Relaxed surfaces of Zn3V2O8 (R-3m)

Miller indices refer to the conventional cell with roughly a = 6.0 Å, c = 13.8 Å. A slab's termination, or an adsorbate's site, needn't be the most stable one. Unless it was free, the lattice is the bulk crystal's, which may come from another functional.

A (0001) slab (48 O, 12 V and 18 Zn atoms), relaxed in r2SCAN:
78
Lattice="5.9769 0 0 0 10.3523 0 0 0 28.4626" pbc="T T F"
O 4.476 5.991 8.153
O 0.165 8.903 8.209
O 1.823 5.97 8.266
Zn 4.651 7.873 8.286
O 1.428 0.95 8.448
O 4.653 0.852 8.449
Zn 0.167 5.236 8.396
O 3.068 3.582 8.493
O 0.03 3.347 8.624
O 2.935 8.662 8.559
V 0.083 0.102 8.92
V 3.11 5.147 8.936
Zn 3.06 1.665 9.154
V 2.912 8.679 10.217
V 0.019 3.327 10.278
O 2.974 0.02 10.721
O 0.015 5.039 10.677
O 3.029 5.184 10.75
O 4.376 7.813 10.659
O 0.027 0.009 10.791
O 1.515 2.577 10.783
O 4.493 2.55 10.759
O 1.529 7.801 10.763
Zn 5.965 8.623 11.824
Zn 4.506 0.822 11.933
Zn 1.508 6.052 11.863
Zn 4.489 6.056 11.889
Zn 1.494 0.832 11.962
Zn 3.006 3.46 11.966
O 1.39 4.268 13.04
O 4.617 4.258 13.035
O 0 6.888 12.989
O 3.003 7.008 13.029
O 1.628 9.411 13.049
O 4.394 9.405 13.013
O 3.013 1.72 13.061
O 0.016 1.887 13.072
V 3.01 8.611 13.61
V 0.016 3.473 13.66
V 0.016 6.88 14.803
V 3.01 1.742 14.853
O 1.628 0.942 15.413
O 4.394 0.947 15.449
O 3.003 3.345 15.434
O 1.39 6.084 15.423
O 4.617 6.094 15.428
O 0.016 8.465 15.391
O 3.013 8.632 15.402
O 0 3.464 15.474
Zn 3.006 6.892 16.497
Zn 1.494 9.52 16.5
Zn 4.506 9.53 16.53
Zn 5.965 1.729 16.639
Zn 1.508 4.301 16.599
Zn 4.489 4.296 16.574
O 1.529 2.551 17.7
O 3.029 5.169 17.713
O 1.515 7.775 17.68
O 4.493 7.802 17.703
O 0.027 10.343 17.672
O 2.974 10.332 17.741
O 4.376 2.539 17.804
O 0.015 5.313 17.786
V 2.912 1.673 18.246
V 0.019 7.026 18.185
Zn 3.06 8.687 19.309
V 3.11 5.205 19.526
V 0.083 10.25 19.543
O 0.03 7.005 19.839
O 2.935 1.69 19.903
O 3.068 6.771 19.97
O 1.428 9.403 20.015
O 4.653 9.5 20.014
Zn 0.167 5.116 20.067
Zn 4.651 2.48 20.177
O 1.823 4.382 20.197
O 0.165 1.449 20.254
O 4.476 4.362 20.31

A (0001) slab (24 O, 6 V and 9 Zn atoms), relaxed in r2SCAN:
39
Lattice="5.9769 0 0 -2.9885 5.1761 0 0 0 30.9351" pbc="T T F"
O 0 0 7.531
V 0 0 9.103
O 0 1.699 9.696
O -1.517 4.327 9.696
O 1.517 4.327 9.696
Zn -1.4 2.643 10.79
Zn 1.4 2.643 10.79
Zn 0 5.067 10.79
O 1.403 0.81 11.902
O 4.574 0.81 11.902
O 2.988 3.557 11.902
O 0 3.451 12.032
V 0 0 12.475
V 0 3.451 13.805
O 0 0 14.285
O -1.399 2.643 14.346
O 1.399 2.643 14.346
O 0 5.067 14.346
Zn 1.494 0.863 15.468
Zn 4.483 0.863 15.468
Zn 2.988 3.451 15.468
O 0 1.835 16.589
O -1.399 4.259 16.589
O 1.399 4.259 16.589
O 2.988 1.725 16.65
V 0 3.451 17.13
V 2.988 1.725 18.46
O 0 3.451 18.903
O 1.586 0.916 19.033
O 4.391 0.916 19.033
O 2.988 3.345 19.033
Zn 0 1.835 20.145
Zn -1.4 4.259 20.145
Zn 1.4 4.259 20.145
O 2.988 0.026 21.239
O 1.517 2.575 21.239
O 4.46 2.575 21.239
V 2.988 1.725 21.832
O 2.988 1.725 23.404

A (12-32) slab (48 O, 12 V and 18 Zn atoms), relaxed in r2SCAN with the first 31 atoms held:
78
Lattice="8.3131 0 0 -3.7344 9.1578 0 0 0 27.5566" pbc="T T F"
O 4.137 1.076 11.775
Zn 2.008 1.074 11.895
O 2.108 5.589 11.917
O -1.826 5.717 11.873
O -0.121 1.072 12.015
V 1.105 4.296 12.364
O 0.16 7.429 12.744
Zn 4.157 2.926 12.837
O 6.192 2.987 12.816
Zn 2.289 7.505 12.837
O 2.122 2.865 12.858
O 4.418 7.58 12.93
V 7.208 1.556 13.31
O 0.121 4.779 13.659
O 1.826 0.134 13.8
O 6.205 0.262 13.756
Zn 6.305 4.777 13.778
O 4.176 4.775 13.898
V -2.911 7.998 14.247
O -0.121 1.974 14.627
Zn 2.008 2.049 14.72
O -1.894 6.567 14.741
Zn 0.141 6.628 14.72
O 2.176 6.689 14.699
O 4.137 2.125 14.813
V 3.192 5.258 15.193
O 4.418 8.482 15.542
O 2.189 3.965 15.639
O 6.124 3.837 15.684
Zn 2.289 8.48 15.662
O 0.16 8.478 15.781
O 4.549 5.908 7.186
O 3.745 2.927 7.878
O -2.022 7.759 8.056
V 5.368 6.386 8.456
Zn 5.445 3.223 8.556
O -1.878 4.831 8.904
O 1.857 4.757 8.94
Zn 2.388 0.03 9.061
O 4.308 0.237 9.185
V 2.821 3.282 9.263
Zn 0.001 4.914 9.253
O 1.955 1.843 9.703
O 4.223 6.82 9.728
O 6.154 2.081 9.964
Zn 2.335 6.396 10.075
O 0.188 6.679 10.129
V 5.202 0.678 10.502
O 3.927 3.666 10.469
O 2.423 8.389 10.937
O -1.845 8.454 10.925
Zn 6.433 3.807 11.049
O 0.12 3.885 11.013
Zn 4.468 8.298 11.129
V -0.835 7.048 11.466
V 5.164 2.55 16.112
O 4.12 5.713 16.462
O 6.207 1.143 16.588
Zn -0.151 1.346 16.609
O 1.839 1.264 16.552
O 0.483 5.889 16.837
V -0.889 8.992 17.06
O 4.139 2.937 17.425
Zn 2.032 3.217 17.561
O -1.874 7.731 17.562
O 2.36 7.784 17.749
O 0.161 2.8 17.92
V 1.525 6.295 18.149
Zn 4.447 4.754 18.208
Zn -1.116 6.112 18.174
O 3.76 0.304 18.359
Zn 5.664 0.363 18.531
O 2.554 4.89 18.561
O 6.238 4.601 18.763
V -1.007 3.147 19.241
O 0.466 6.562 19.382
O 6.424 1.717 19.538
O -0.185 3.548 20.527

A (01-12) slab (24 O, 6 V and 9 Zn atoms), relaxed in r2SCAN:
39
Lattice="5.7779 0 0 0 5.9769 0 0 0 27.1076" pbc="T T F"
O 0.353 5.961 7.123
O 2.894 0.066 7.176
Zn 4.502 5.616 7.831
V 1.598 0.021 8.251
O 1.538 1.466 9.273
O 1.593 4.577 9.259
Zn 0.202 2.926 9.433
O 4.634 1.198 9.524
O 4.665 4.462 9.451
V 4.662 5.843 10.528
Zn 1.799 1.434 11.377
Zn 1.797 4.386 11.405
O 0.304 5.892 11.434
O 0.382 2.919 11.468
O 3.158 5.888 11.525
O 3.289 2.91 11.559
V 4.69 2.901 12.54
O 4.682 1.525 13.522
O 4.68 4.284 13.512
O 1.906 1.525 13.586
O 1.908 4.284 13.596
Zn 3.294 5.901 13.554
V 1.898 2.901 14.568
O 3.299 2.91 15.549
O 0.427 2.919 15.64
O 3.43 5.888 15.582
Zn 4.788 1.434 15.73
Zn 4.791 4.386 15.703
O 0.505 5.892 15.674
V 1.926 5.843 16.58
O 1.954 1.198 17.583
Zn 0.608 2.926 17.674
O 1.923 4.462 17.657
O 5.05 1.466 17.834
O 4.995 4.577 17.849
V 4.99 0.021 18.856
Zn 2.085 5.616 19.277
O 3.694 0.066 19.931
O 0.457 5.961 19.985

A (11-20) slab (32 O, 8 V and 12 Zn atoms), relaxed in r2SCAN:
52
Lattice="5.7779 0 0 -0.4049 8.3032 0 0 0 26.5138" pbc="T T F"
O 3.88 3.851 7.007
O 1.052 4.553 7.342
Zn 3.88 5.61 7.575
O 2.471 6.585 8.45
V 3.914 3.036 8.511
O 5.278 2.084 8.618
V 1.019 5.466 8.639
O 5.307 6.383 8.608
O 2.543 1.89 8.707
Zn 2.91 0.088 9.12
Zn 1.018 2.4 9.741
O 3.927 4.25 9.707
O 1.03 4.385 10.022
Zn 4.141 6.188 10.352
O 4.025 8.25 10.371
O 1.118 8.102 10.51
O 0.218 2.152 11.612
V 4.553 1 11.722
O 3.185 1.916 11.786
O -0.228 6.125 11.838
O 2.694 6.264 11.814
Zn 0.148 4.173 11.859
V 1.257 7.176 11.881
O 4.589 0.02 13.117
Zn 1.577 1.988 13.106
O 1.318 8.224 13.231
O 4.41 4.072 13.283
O 1.497 4.172 13.397
Zn 4.264 6.14 13.408
V 4.349 3.025 14.633
Zn 3.24 0.021 14.655
O 2.864 1.974 14.675
O 0.008 2.112 14.7
O 0.094 6.067 14.728
V 1.462 5.151 14.792
O 2.904 6.303 14.902
O 4.209 3.95 16.003
O 1.338 4.098 16.143
Zn 1.455 2.036 16.162
O 4.121 0.233 16.492
O 1.241 0.098 16.807
Zn 3.705 6.551 16.773
Zn -0.182 4.24 17.394
O 5.229 6.041 17.807
V 4.11 1.315 17.875
O 2.62 2.231 17.906
O 2.187 6.235 17.896
V 0.823 7.187 18.003
O 5.562 2.434 18.064
Zn 1.194 1.459 18.939
O 4.143 0.401 19.172
O 0.788 8.002 19.507
